Relaxed crystal structures

Ba2YPaO6 (Fm-3m), relaxed in r2SCAN:
{"group": "Fm-3m", "cell": {"a": 8.799}, "sites": [["Ba", "8c", 0.25, 0.25, 0.25], ["Y", "4a", 0, 0, 0], ["Pa", "4b", 0.5, 0.5, 0.5], ["O", "24e", 0.2537, 0, 0]]}

Ba2ScPaO6 (Fm-3m), relaxed in r2SCAN:
{"group": "Fm-3m", "cell": {"a": 8.56}, "sites": [["Ba", "8c", 0.25, 0.25, 0.25], ["Sc", "4a", 0, 0, 0], ["Pa", "4b", 0.5, 0.5, 0.5], ["O", "24e", 0.2466, 0, 0]]}

NaPaO3 (Pm-3m), relaxed in r2SCAN:
{"group": "Pm-3m", "cell": {"a": 4.33}, "sites": [["Na", "1a", 0, 0, 0], ["Pa", "1b", 0.5, 0.5, 0.5], ["O", "3c", 0, 0.5, 0.5]]}

InPaO4 (I41/amd), relaxed in r2SCAN:
{"group": "I4_1/amd", "origin": 2, "cell": {"a": 5.286, "c": 10.662}, "sites": [["In", "4a", 0, 0.75, 0.125], ["Pa", "4b", 0, 0.25, 0.375], ["O", "16f", 0.2529, 0, 0]]}

MgPa2O6 (Immm), relaxed in r2SCAN:
{"group": "Immm", "cell": {"a": 3.798, "b": 11.112, "c": 5.256}, "sites": [["Mg", "2a", 0, 0, 0], ["Pa", "4g", 0, 0.3381, 0], ["O", "4j", 0.5, 0, 0.2557], ["O", "8l", 0, 0.1688, 0.2524]]}

YPaO4 (I41/amd), relaxed in r2SCAN:
{"group": "I4_1/amd", "origin": 2, "cell": {"a": 5.367, "c": 10.714}, "sites": [["Y", "4a", 0, 0.75, 0.125], ["Pa", "4b", 0, 0.25, 0.375], ["O", "16f", 0.2602, 0, 0]]}

PrPaO4 (I41/amd), relaxed in r2SCAN:
{"group": "I4_1/amd", "origin": 2, "cell": {"a": 5.529, "c": 10.875}, "sites": [["Pr", "4a", 0, 0.75, 0.125], ["Pa", "4b", 0, 0.25, 0.375], ["O", "16f", 0.2722, 0, 0]]}

Ba2LaPaO6 (Fm-3m), relaxed in r2SCAN:
{"group": "Fm-3m", "cell": {"a": 9.046}, "sites": [["Ba", "8c", 0.25, 0.25, 0.25], ["La", "4a", 0, 0, 0], ["Pa", "4b", 0.5, 0.5, 0.5], ["O", "24e", 0.2606, 0, 0]]}
